Relaxed surfaces of V3N2 (R-3c)

Miller indices refer to the conventional cell with roughly a = 4.9 Å, c = 14.1 Å. A slab's termination, or an adsorbate's site, needn't be the most stable one. Unless it was free, the lattice is the bulk crystal's, which may come from another functional.

A (11-23) slab (16 N and 24 V atoms), relaxed in RPBE:
40
Lattice="5.5725 0 0 2.1685 8.2342 0 0 0 23.2001" pbc="T T F"
N 7.01 5.53 7.417
N 2.631 2.266 8.11
V 5.391 6.001 8.2
N 4.202 7.627 8.188
V 3.687 0.478 8.371
V 4.392 3.12 8.376
V 1.637 3.962 8.523
V 2.475 6.689 8.468
V 1.064 1.153 8.598
N 5.391 4.441 9.369
N 4.903 1.621 9.481
V 2.992 2.141 10.26
V 3.713 4.933 10.338
V 4.427 7.63 10.324
N 2.586 6.654 10.428
N 2.061 3.87 10.537
V 5.832 2.911 10.671
V 6.485 5.585 10.666
V 5.047 0.127 10.75
N 3.211 0.628 11.56
N 4.833 6.059 11.64
V 2.997 6.56 12.45
V 1.558 1.102 12.534
V 2.211 3.776 12.529
N 5.982 2.817 12.664
N 5.457 0.033 12.772
V 4.33 1.754 12.862
V 5.051 4.546 12.94
V 5.785 7.291 12.876
N 3.14 5.066 13.719
N 2.652 2.246 13.831
V 6.979 5.534 14.602
V 0.834 2.725 14.677
V 7.737 8.232 14.732
V 3.651 3.567 14.824
V 4.356 6.209 14.829
V 2.653 0.686 15
N 6.009 7.294 15.012
N 5.412 4.422 15.09
N 1.033 1.157 15.783

A (11-23) slab with H added as an adsorbate (1 H, 16 N and 24 V atoms), relaxed in RPBE with the first 24 atoms held:
41
Lattice="5.5725 0 0 2.1685 8.2342 0 0 0 23.2001" pbc="T T F"
N 7.01 5.53 6.167
N 2.631 2.266 6.86
N 4.202 7.627 6.938
V 5.391 6.001 6.95
V 3.687 0.478 7.121
V 4.392 3.12 7.126
V 2.475 6.689 7.218
V 1.064 1.153 7.348
V 1.637 3.962 7.273
N 5.391 4.441 8.119
N 4.903 1.621 8.231
V 2.992 2.141 9.01
V 3.713 4.933 9.088
V 4.427 7.63 9.074
N 2.586 6.654 9.178
N 2.061 3.87 9.287
V 5.832 2.911 9.421
V 6.485 5.585 9.416
V 5.047 0.127 9.5
N 3.211 0.628 10.31
N 4.833 6.059 10.39
V 2.997 6.56 11.2
V 1.558 1.102 11.284
V 2.211 3.776 11.279
N 5.98 2.819 11.41
N 5.454 0.034 11.535
V 4.329 1.756 11.605
V 5.79 7.295 11.627
V 5.045 4.549 11.69
N 3.147 5.05 12.462
N 2.648 2.245 12.573
V 0.842 2.711 13.429
V 7.017 5.528 13.419
V 2.186 8.193 13.489
V 3.678 3.545 13.573
V 4.355 6.173 13.62
V 2.669 0.696 13.749
N 5.979 7.294 13.727
N 5.431 4.419 13.852
H 2.735 6.554 14.423
N 1.055 1.168 14.534

A (11-23) slab with H added as an adsorbate (1 H, 16 N and 24 V atoms), relaxed in RPBE with the first 24 atoms held:
41
Lattice="5.5725 0 0 2.1685 8.2342 0 0 0 23.2001" pbc="T T F"
N 7.01 5.53 6.167
N 2.631 2.266 6.86
N 4.202 7.627 6.938
V 5.391 6.001 6.95
V 3.687 0.478 7.121
V 4.392 3.12 7.126
V 2.475 6.689 7.218
V 1.064 1.153 7.348
V 1.637 3.962 7.273
N 5.391 4.441 8.119
N 4.903 1.621 8.231
V 2.992 2.141 9.01
V 3.713 4.933 9.088
V 4.427 7.63 9.074
N 2.586 6.654 9.178
N 2.061 3.87 9.287
V 5.832 2.911 9.421
V 6.485 5.585 9.416
V 5.047 0.127 9.5
N 3.211 0.628 10.31
N 4.833 6.059 10.39
V 2.997 6.56 11.2
V 1.558 1.102 11.284
V 2.211 3.776 11.279
N 5.972 2.817 11.41
N 5.453 0.031 11.519
V 4.318 1.748 11.6
V 5.784 7.298 11.632
V 5.041 4.552 11.689
N 3.14 5.047 12.479
N 2.636 2.246 12.551
V 0.817 2.718 13.398
V 6.983 5.517 13.357
V 2.193 8.197 13.473
V 3.657 3.493 13.624
V 4.356 6.176 13.59
N 6.009 7.282 13.747
V 2.726 0.752 13.803
N 5.413 4.403 13.835
N 0.994 1.157 14.488
H 3.563 2.025 14.787

A (11-23) slab with H added as an adsorbate (1 H, 16 N and 24 V atoms), relaxed in RPBE with the first 24 atoms held:
41
Lattice="5.5725 0 0 2.1685 8.2342 0 0 0 23.2001" pbc="T T F"
N 7.01 5.53 6.167
N 2.631 2.266 6.86
N 4.202 7.627 6.938
V 5.391 6.001 6.95
V 3.687 0.478 7.121
V 4.392 3.12 7.126
V 2.475 6.689 7.218
V 1.064 1.153 7.348
V 1.637 3.962 7.273
N 5.391 4.441 8.119
N 4.903 1.621 8.231
V 2.992 2.141 9.01
V 3.713 4.933 9.088
V 4.427 7.63 9.074
N 2.586 6.654 9.178
N 2.061 3.87 9.287
V 5.832 2.911 9.421
V 6.485 5.585 9.416
V 5.047 0.127 9.5
N 3.211 0.628 10.31
N 4.833 6.059 10.39
V 2.997 6.56 11.2
V 1.558 1.102 11.284
V 2.211 3.776 11.279
N 5.973 2.82 11.414
N 5.451 0.032 11.514
V 4.321 1.753 11.622
V 5.786 7.298 11.617
V 5.044 4.546 11.695
N 3.157 5.064 12.423
N 2.655 2.268 12.602
V 0.83 2.718 13.42
V 1.455 5.521 13.424
V 5.513 0.028 13.473
V 3.612 3.613 13.627
V 2.617 0.645 13.703
V 4.358 6.118 13.684
N 5.44 4.399 13.845
N 5.975 7.264 13.754
N 1.013 1.14 14.523
H 2.954 5.222 14.705

A (11-23) slab with H added as an adsorbate (1 H, 16 N and 24 V atoms), relaxed in RPBE with the first 24 atoms held:
41
Lattice="5.5725 0 0 2.1685 8.2342 0 0 0 23.2001" pbc="T T F"
N 7.01 5.53 6.167
N 2.631 2.266 6.86
N 4.202 7.627 6.938
V 5.391 6.001 6.95
V 3.687 0.478 7.121
V 4.392 3.12 7.126
V 2.475 6.689 7.218
V 1.064 1.153 7.348
V 1.637 3.962 7.273
N 5.391 4.441 8.119
N 4.903 1.621 8.231
V 2.992 2.141 9.01
V 3.713 4.933 9.088
V 4.427 7.63 9.074
N 2.586 6.654 9.178
N 2.061 3.87 9.287
V 5.832 2.911 9.421
V 6.485 5.585 9.416
V 5.047 0.127 9.5
N 3.211 0.628 10.31
N 4.833 6.059 10.39
V 2.997 6.56 11.2
V 1.558 1.102 11.284
V 2.211 3.776 11.279
N 5.975 2.818 11.417
N 5.462 0.037 11.522
V 4.32 1.751 11.617
V 5.782 7.292 11.623
V 5.043 4.545 11.68
N 3.143 5.068 12.467
N 2.647 2.24 12.59
V 0.829 2.772 13.403
V 6.991 5.539 13.353
V 7.735 8.218 13.456
V 3.649 3.569 13.572
V 4.371 6.209 13.57
V 2.695 0.654 13.742
N 6.03 7.298 13.785
N 5.41 4.422 13.85
N 1.021 1.178 14.648
H 0.868 1.214 15.661

A (11-23) slab with OH added as an adsorbate (1 H, 16 N, 1 O and 24 V atoms), relaxed in RPBE with the first 24 atoms held:
42
Lattice="5.5725 0 0 2.1685 8.2342 0 0 0 23.2001" pbc="T T F"
N 7.01 5.53 6.167
N 2.631 2.266 6.86
N 4.202 7.627 6.938
V 5.391 6.001 6.95
V 3.687 0.478 7.121
V 4.392 3.12 7.126
V 2.475 6.689 7.218
V 1.064 1.153 7.348
V 1.637 3.962 7.273
N 5.391 4.441 8.119
N 4.903 1.621 8.231
V 2.992 2.141 9.01
V 3.713 4.933 9.088
V 4.427 7.63 9.074
N 2.586 6.654 9.178
N 2.061 3.87 9.287
V 5.832 2.911 9.421
V 6.485 5.585 9.416
V 5.047 0.127 9.5
N 3.211 0.628 10.31
N 4.833 6.059 10.39
V 2.997 6.56 11.2
V 1.558 1.102 11.284
V 2.211 3.776 11.279
N 5.96 2.82 11.395
N 5.447 0.031 11.513
V 4.299 1.747 11.608
V 5.783 7.3 11.643
V 5.023 4.552 11.69
N 3.149 5.046 12.475
N 2.624 2.243 12.572
V 0.793 2.741 13.362
V 6.996 5.511 13.368
V 2.24 8.165 13.461
V 4.357 6.203 13.587
V 3.623 3.475 13.687
V 2.705 0.723 13.837
N 5.398 4.412 13.817
N 6.033 7.291 13.759
N 0.902 1.213 14.485
O 3.582 2.135 15.165
H 4.482 1.878 15.448

A (11-23) slab with OH added as an adsorbate (1 H, 16 N, 1 O and 24 V atoms), relaxed in RPBE with the first 24 atoms held:
42
Lattice="5.5725 0 0 2.1685 8.2342 0 0 0 23.2001" pbc="T T F"
N 7.01 5.53 6.167
N 2.631 2.266 6.86
N 4.202 7.627 6.938
V 5.391 6.001 6.95
V 3.687 0.478 7.121
V 4.392 3.12 7.126
V 2.475 6.689 7.218
V 1.064 1.153 7.348
V 1.637 3.962 7.273
N 5.391 4.441 8.119
N 4.903 1.621 8.231
V 2.992 2.141 9.01
V 3.713 4.933 9.088
V 4.427 7.63 9.074
N 2.586 6.654 9.178
N 2.061 3.87 9.287
V 5.832 2.911 9.421
V 6.485 5.585 9.416
V 5.047 0.127 9.5
N 3.211 0.628 10.31
N 4.833 6.059 10.39
V 2.997 6.56 11.2
V 1.558 1.102 11.284
V 2.211 3.776 11.279
N 5.961 2.824 11.398
N 5.444 0.046 11.498
V 4.308 1.757 11.616
V 5.78 7.301 11.612
V 5.032 4.547 11.679
N 3.16 5.063 12.497
N 2.639 2.221 12.564
V 0.841 2.82 13.327
V 6.925 5.492 13.255
V 2.186 8.099 13.427
V 3.579 3.545 13.663
V 4.294 6.216 13.705
N 6.046 7.263 13.68
V 2.712 0.623 13.815
N 5.362 4.4 13.864
N 3.58 7.761 14.6
O 2.385 2.361 14.971
H 2.257 2.372 15.932

A (10-14) slab (32 N and 48 V atoms), relaxed in r2SCAN:
80
Lattice="4.858 0 0 0 14.7051 0 0 0 25.4392" pbc="T T F"
V 1.718 6.107 7.437
V 3.429 3.143 7.565
N 0.097 2.184 8.122
N 4.853 6.042 8.13
N 0.078 9.634 8.242
N 4.768 13.235 8.25
V 4.165 0.385 8.441
V 0.725 4.18 8.37
V 4.256 7.907 8.52
V 0.629 11.471 8.502
N 2.427 7.282 8.843
N 2.404 14.56 8.948
N 2.42 10.967 8.959
V 1.666 1.619 9.137
N 2.441 3.516 9.078
V 3.274 5.33 9.095
V 1.721 9.083 9.164
V 3.152 12.719 9.21
V 4.018 2.682 10.001
V 0.888 6.5 10.008
V 4.02 10.173 9.986
V 0.818 13.81 9.983
V 3.227 7.494 10.817
V 3.213 0.121 10.888
V 1.653 3.793 10.892
V 1.639 11.175 10.903
N 2.428 1.891 11.019
N 2.456 5.599 10.965
N 2.434 9.283 11.019
N 2.409 12.955 11.027
N 0.007 3.138 11.715
N 0.002 6.821 11.725
N 4.839 10.483 11.738
N 0.007 14.161 11.723
V 4.102 4.94 11.836
V 0.77 8.618 11.85
V 0.776 1.256 11.853
V 4.08 12.288 11.85
V 3.293 2.307 12.718
V 1.594 5.972 12.698
V 3.264 9.666 12.741
V 1.565 13.331 12.721
V 0.778 3.35 13.589
V 4.088 7.02 13.589
V 0.756 10.698 13.604
V 4.082 14.382 13.586
N 4.851 1.477 13.716
N 0.019 5.155 13.701
N 4.856 8.817 13.714
N 4.851 12.5 13.724
N 2.449 2.683 14.412
N 2.424 6.355 14.42
N 2.43 13.747 14.421
V 3.219 4.463 14.536
N 2.402 10.039 14.474
V 3.205 11.845 14.548
V 1.645 0.811 14.552
V 1.631 8.144 14.622
V 3.97 9.138 15.431
V 0.84 12.956 15.438
V 4.04 1.828 15.456
V 0.838 5.465 15.453
V 1.706 2.919 16.229
V 3.137 6.555 16.275
V 1.584 10.308 16.344
V 3.192 14.019 16.302
N 2.417 12.122 16.361
N 2.454 1.078 16.491
N 2.438 4.671 16.48
N 2.431 8.356 16.596
V 4.229 4.167 16.937
V 0.602 7.731 16.919
V 0.693 0.548 16.999
V 4.133 11.458 17.07
N 0.09 2.404 17.19
N 4.78 6.004 17.197
N 0.005 9.596 17.309
N 4.761 13.454 17.317
V 1.429 12.495 17.874
V 3.14 9.531 18.002

A (12-35) slab (32 N and 48 V atoms), relaxed in r2SCAN:
80
Lattice="5.519 0 0 2.1381 12.674 0 0 0 25.3806" pbc="T T F"
N 4.814 11.218 7.424
N 1.416 6.324 7.553
V 6.535 12.226 7.554
V 1.627 0.124 7.712
N 4.17 8.472 7.944
V 5.818 9.557 7.987
N 5.424 1.069 8.117
V 3.197 10.242 8.061
V 5.317 6.889 8.218
V 2.453 7.614 8.385
N 2.582 3.293 8.766
N 7.037 10.894 8.817
V 4.287 4.236 8.883
V 1.594 4.985 8.902
V 3.73 1.599 9.086
V 0.96 2.283 9.32
N 2.092 0.585 9.503
V 5.185 11.526 9.519
N 5.355 5.624 9.661
V 2.414 12.372 9.767
V 4.405 8.873 10.023
N 4.823 2.91 10.195
N 2.584 7.925 10.307
V 1.657 9.638 10.302
V 3.681 6.235 10.507
V 6.447 6.942 10.731
V 2.971 3.522 10.886
N 2.046 5.238 10.889
N 5.348 10.266 11.035
V 5.767 4.341 11.153
V 2.241 0.841 11.433
N 4.815 7.566 11.592
V 5.003 1.637 11.672
N 2.575 12.599 11.72
V 3.712 10.919 11.905
V 6.46 11.581 12.105
V 3.019 8.166 12.293
N 2.08 9.894 12.29
N 3.183 2.253 12.399
V 5.779 8.989 12.549
V 2.226 5.489 12.832
N 4.822 12.224 12.981
N 5.925 4.584 13.09
V 4.985 6.311 13.087
V 1.545 2.896 13.276
V 4.293 3.558 13.476
V 0.864 0.167 13.709
N 5.43 1.878 13.66
N 3.19 6.911 13.788
V 3.626 0.962 13.947
V 2.238 10.136 14.227
N 2.657 4.211 14.345
N 5.958 9.239 14.492
V 5.034 10.956 14.495
V 1.558 7.536 14.65
V 4.324 8.242 14.874
V 0.829 4.839 15.078
N 5.421 6.552 15.074
N 3.182 11.568 15.186
V 3.6 5.604 15.357
V 5.591 2.106 15.614
N 2.65 8.853 15.72
N 3.774 1.219 15.877
V 2.82 2.951 15.862
V 7.045 12.194 16.061
V 2.137 0.204 16.294
V 6.411 9.492 16.479
V 3.718 10.241 16.498
N 0.967 3.583 16.563
N 5.423 11.185 16.614
V 5.551 6.864 16.996
V 2.687 7.588 17.162
N 0.442 0.735 17.264
V 4.808 4.236 17.319
V 2.187 4.921 17.394
N 3.835 6.006 17.436
V 4.239 1.68 17.669
V 1.47 2.251 17.827
N 6.589 8.153 17.827
N 3.19 3.259 17.956

A (21-37) slab (36 N and 54 V atoms), relaxed in r2SCAN with the first 36 atoms held:
90
Lattice="8.8125 0 0 0.5606 8.7946 0 0 0 26.1138" pbc="T T F"
V 5.076 0.866 10.903
N 8.302 1.885 11.04
V 2.915 2.778 11.085
V 3.78 7.529 11.268
N 7.205 8.422 11.313
V 1.059 0.646 11.45
V 2.051 5.474 11.672
N 1.779 7.496 11.667
N 8.933 5.238 11.94
V 8.661 7.261 11.934
V 0.28 3.294 12.157
N 3.507 4.313 12.294
V 6.932 5.206 12.339
V 7.236 1.162 12.521
N 1.849 2.055 12.566
V 5.076 3.074 12.704
N 5.235 1.129 12.921
V 6.068 7.901 12.926
V 3.305 0.893 13.188
N 4.138 7.666 13.193
V 4.297 5.721 13.41
N 7.524 6.74 13.547
V 2.137 7.633 13.592
V 2.441 3.589 13.775
N 5.866 4.482 13.82
V 9.093 5.501 13.957
V 0.712 1.534 14.179
N 0.44 3.556 14.174
N 7.594 1.298 14.447
V 7.322 3.321 14.441
V 8.314 8.148 14.664
N 2.168 0.373 14.801
V 5.593 1.266 14.846
V 6.458 6.016 15.028
N 1.071 6.909 15.073
V 4.298 7.928 15.211
N 5.635 3.363 7.411
V 8.947 4.433 7.571
V 0.33 0.314 7.7
N 7.31 0.26 7.674
V 7.009 2.233 7.801
N 6.133 6.771 8.055
V 8.089 7.04 8.151
V 5.506 0.034 8.363
V 6.403 4.85 8.376
N 0.905 5.902 8.357
V 4.532 2.779 8.784
N 7.959 3.547 8.846
V 4.317 6.755 8.753
N 2.596 2.665 8.986
V 2.269 4.581 9.087
V 2.848 0.736 9.282
V 0.665 2.419 9.398
N 0.918 0.4 9.455
V 1.584 7.233 9.612
V 7.675 0.357 9.808
N 4.819 8.281 9.796
V 8.563 5.095 10.015
N 3.152 6.014 10.078
V 6.429 7.004 10.18
V 6.849 3.037 10.438
N 6.568 5.068 10.398
N 4.918 2.819 10.692
V 4.645 4.84 10.652
V 4.703 3.95 15.448
N 4.462 5.974 15.433
N 2.769 3.754 15.703
V 2.512 5.793 15.715
V 2.915 1.811 15.94
N 6.218 2.78 16.031
V 0.772 3.731 16.097
N 4.578 0.514 16.317
V 1.674 8.483 16.312
V 7.743 1.456 16.445
V 8.752 6.368 16.645
N 8.485 8.364 16.745
V 6.59 8.035 16.804
V 7.212 4.068 17.034
N 6.858 6.043 17.121
V 4.986 2.095 17.333
V 4.859 6.005 17.344
N 1.334 5.23 17.399
N 8.571 2.799 17.604
V 2.915 4.053 17.698
V 3.426 0.027 17.792
V 1.28 1.636 17.896
N 3.162 2.087 18.048
V 2.42 6.65 18.116
N 2.14 8.537 18.293
N 3.738 5.402 18.682

A (10-17) slab (24 N and 36 V atoms), relaxed in r2SCAN with the first 23 atoms held:
60
Lattice="4.858 0 0 -2.429 10.9069 0 0 0 26.2185" pbc="T T F"
N 2.429 4.318 11.206
V 0.784 7.452 11.272
V 1.645 2.549 11.539
N 0 5.683 11.605
V -1.568 8.674 11.864
N 2.429 0.758 12.123
V -0.784 3.892 12.189
N 0 2.123 12.521
V 0.784 9.896 12.455
V 1.568 5.114 12.78
N 0 8.105 13.039
V 0.784 0.331 13.105
V -0.784 6.336 13.372
N 2.429 9.47 13.438
V 3.29 1.554 13.697
N 0 4.544 13.956
V 1.645 7.678 14.022
V 0.784 2.776 14.289
N 2.429 5.91 14.355
V -0.861 8.9 14.614
N 0 0.984 14.873
V 3.213 4.118 14.939
V 1.645 10.122 15.206
V 1.578 4.427 7.571
N -0.025 7.499 7.753
V -0.686 5.81 8.024
N -0.047 3.941 8.286
V 3.322 1.031 8.453
V 1.57 7.171 8.626
N 2.445 5.434 8.841
V 0.695 2.303 8.999
N 0.051 0.449 9.21
V -0.79 8.368 9.195
V 3.253 3.612 9.437
N 2.419 1.88 9.815
V 1.698 9.709 9.848
V 0.864 4.903 10.036
V 1.613 0.068 10.333
N 2.437 7.892 10.251
V 3.225 6.113 10.604
N 0.015 9.247 10.716
V 3.993 1.325 10.964
N 2.454 2.346 15.245
V 0.846 5.329 15.542
V 1.637 0.567 15.85
N 2.409 8.324 15.794
V 3.205 6.578 16.112
N -0.02 9.688 16.219
V 4.068 1.797 16.467
V 0.708 7.873 16.647
N 2.453 4.837 16.761
V 1.727 3.07 16.924
N -0.02 6.233 17.142
V -0.624 4.444 17.34
V -1.689 9.328 17.283
N 2.471 1.358 17.682
V 0.837 10.547 17.743
N 0.104 2.842 17.996
V 0.719 1.036 18.29
N 2.411 10.3 18.697

A (01-15) slab (20 N and 30 V atoms), relaxed in r2SCAN:
50
Lattice="4.858 0 0 2.429 8.4711 0 0 0 26.0198" pbc="T T F"
N 2.617 6.418 7.595
V 3.582 4.732 7.709
N 4.817 1.309 7.757
V 6.576 8.046 7.978
V 5.529 2.972 8.203
N 2.455 0.247 8.716
V 4.078 6.979 8.695
N 2.374 3.77 8.816
V 3.285 1.977 8.901
V 6.418 5.613 9.192
V 0.808 0.816 9.646
N 4.859 2.716 9.98
V 4.003 4.495 10.034
N 4.887 6.263 10.239
V 5.672 8.124 10.513
V 1.672 3.371 10.764
N 2.42 5.223 11.079
V 3.283 6.978 11.268
N 4.874 0.283 11.374
V 4.06 2.122 11.663
V 5.664 5.876 11.999
N 4.861 7.727 12.347
V 1.575 1.008 12.442
N 2.424 2.771 12.499
V 3.216 4.616 12.813
V 6.5 8.373 13.206
N 4.863 1.747 13.521
V 5.712 3.511 13.578
N 4.855 5.263 13.673
V 4.052 7.114 14.02
V 3.227 2.397 14.357
N 2.413 4.235 14.646
V 6.433 6.012 14.752
N 2.438 7.767 14.941
V 0.757 1.148 15.256
V 4.044 4.866 15.507
N 4.829 6.727 15.781
V 3.284 0.024 15.986
N 2.428 1.803 16.04
V 1.62 3.703 16.374
V 3.298 7.377 16.828
V 4.002 2.541 17.119
N 4.913 0.749 17.204
N 4.832 4.272 17.304
V 5.638 6.011 17.325
V 1.758 1.547 17.817
V 3.14 4.944 18.042
N 2.47 3.209 18.263
V 6.134 8.258 18.311
N 2.241 6.572 18.425

A (21-37) slab (36 N and 54 V atoms), relaxed in r2SCAN:
90
Lattice="8.8125 0 0 0.5606 8.7946 0 0 0 26.1138" pbc="T T F"
N 5.606 3.374 7.397
V 8.928 4.569 7.631
N 7.202 0.295 7.815
V 6.949 2.207 7.816
N 6.113 6.791 8.072
V 8.03 7.191 8.179
V 6.415 4.865 8.35
V 5.379 0.058 8.394
N 0.882 6.078 8.379
V 4.509 2.78 8.765
N 7.986 3.485 8.787
V 4.304 6.744 8.788
N 2.569 2.687 8.97
V 2.254 4.633 9.086
V 2.77 0.723 9.307
N 0.862 0.433 9.365
V 0.685 2.412 9.457
V 1.578 7.334 9.668
V 7.664 0.343 9.812
N 4.773 8.282 9.844
V 8.558 5.112 9.989
N 3.134 6.023 10.11
V 6.417 7.01 10.181
V 6.853 3.018 10.41
N 6.575 5.058 10.367
N 4.908 2.833 10.675
V 4.649 4.842 10.66
V 5.046 0.902 10.908
N 8.309 1.88 11.042
V 2.891 2.756 11.063
V 3.736 7.529 11.3
N 7.189 8.436 11.324
V 1.053 0.654 11.456
V 2.036 5.453 11.68
N 1.748 7.509 11.684
N 8.928 5.245 11.939
V 8.638 7.256 11.932
V 0.286 3.304 12.146
N 3.498 4.314 12.299
V 6.931 5.186 12.316
V 7.228 1.166 12.516
N 1.853 2.069 12.572
V 5.064 3.09 12.691
N 5.228 1.14 12.915
V 6.078 7.895 12.92
V 3.295 0.9 13.193
N 4.145 7.655 13.199
V 4.309 5.704 13.423
N 7.52 6.726 13.541
V 2.145 7.628 13.597
V 2.443 3.609 13.798
N 5.875 4.481 13.815
V 9.087 5.491 13.968
V 0.735 1.538 14.182
N 0.445 3.549 14.175
N 7.625 1.286 14.43
V 7.337 3.342 14.434
V 8.32 8.14 14.658
N 2.184 0.358 14.79
V 5.638 1.265 14.814
V 6.482 6.038 15.05
N 1.064 6.915 15.072
V 4.327 7.892 15.206
N 4.465 5.962 15.438
V 4.724 3.953 15.454
N 2.798 3.737 15.747
V 2.52 5.777 15.704
V 2.957 1.784 15.933
N 6.239 2.771 16.004
V 0.815 3.682 16.125
N 4.6 0.512 16.27
V 1.709 8.451 16.302
V 7.795 1.46 16.446
V 8.688 6.383 16.657
N 8.511 8.362 16.749
V 6.604 8.071 16.806
V 7.119 4.162 17.028
N 6.804 6.107 17.144
V 5.069 2.051 17.325
N 1.387 5.31 17.327
V 4.864 6.014 17.348
N 8.491 2.717 17.734
V 3.994 8.737 17.719
V 2.958 3.93 17.764
V 1.343 1.604 17.935
N 3.26 2.003 18.041
V 2.424 6.588 18.298
N 2.172 8.499 18.298
V 0.445 4.226 18.482
N 3.767 5.421 18.717

A (11-29) slab (32 N and 48 V atoms), relaxed in r2SCAN:
80
Lattice="8.4143 0 0 -1.4024 8.7002 0 0 0 24.9833" pbc="T T F"
N 0.011 6.943 7.422
V 5.616 8.549 7.503
V 1.508 0.05 7.592
V 4.543 0.26 7.628
N 0.005 1.224 7.601
N 2.898 1.432 7.802
N 1.363 4.415 8.398
V 6.996 2.208 8.515
V 1.348 2.567 8.49
V 4.114 2.692 8.614
N 4.23 4.575 8.589
V 1.31 6.298 8.635
V 4.247 6.434 8.708
V 7.086 6.616 8.719
N 2.744 7.699 8.956
N 5.614 7.829 9.251
V 2.804 0.412 9.715
V 5.587 0.426 9.745
V 0.01 0.474 9.683
N 5.596 2.425 9.812
N -0.021 2.508 9.947
V 0.043 4.45 9.945
V 2.757 4.44 9.959
V 5.631 4.432 9.974
N 7.031 5.711 10.433
N 1.399 5.809 10.613
V 2.807 7.118 10.963
N 1.413 0.33 11.066
V -0.027 7.066 11.078
V 5.647 7.058 11.059
N 4.209 0.443 11.242
V 1.413 2.362 11.296
V 4.237 2.409 11.287
V 6.955 2.422 11.276
N 2.8 3.669 11.754
N 5.609 3.804 11.937
V 1.431 5.023 12.417
V 4.164 5.036 12.417
V 7.009 5.114 12.379
N 4.194 6.984 12.373
V 5.613 0.295 12.605
V 0.043 0.373 12.566
V 2.776 0.386 12.566
N 7.025 7.125 12.61
N 7.012 1.605 13.046
N 1.407 1.74 13.23
V -0.03 3 13.696
V 2.794 3.047 13.687
V 5.666 2.987 13.707
N -0.002 4.966 13.741
N 2.794 5.078 13.918
V 2.832 7.043 13.905
V 5.572 7.051 13.924
V -0.002 6.991 14.02
N 1.405 8.3 14.37
N 4.188 8.398 14.55
V 1.45 0.969 15.024
V 4.164 0.959 15.039
V 6.99 0.977 15.009
N 4.228 2.901 15.036
N 7.025 2.984 15.172
V 7.034 4.983 15.238
V 4.197 4.934 15.3
V 1.403 4.997 15.268
N 5.605 6.28 15.732
N 0.061 6.41 16.027
V 4.133 7.493 16.264
V 6.972 7.675 16.275
V 1.495 7.811 16.348
N -0.023 0.834 16.395
V 0.093 2.716 16.369
V 2.86 2.841 16.493
V 5.625 3.201 16.469
N 2.844 0.994 16.585
N 1.309 3.976 17.181
N 4.202 4.185 17.383
V -0.335 5.149 17.356
V 2.699 5.359 17.391
V 5.603 5.56 17.48
N 2.794 7.166 17.561
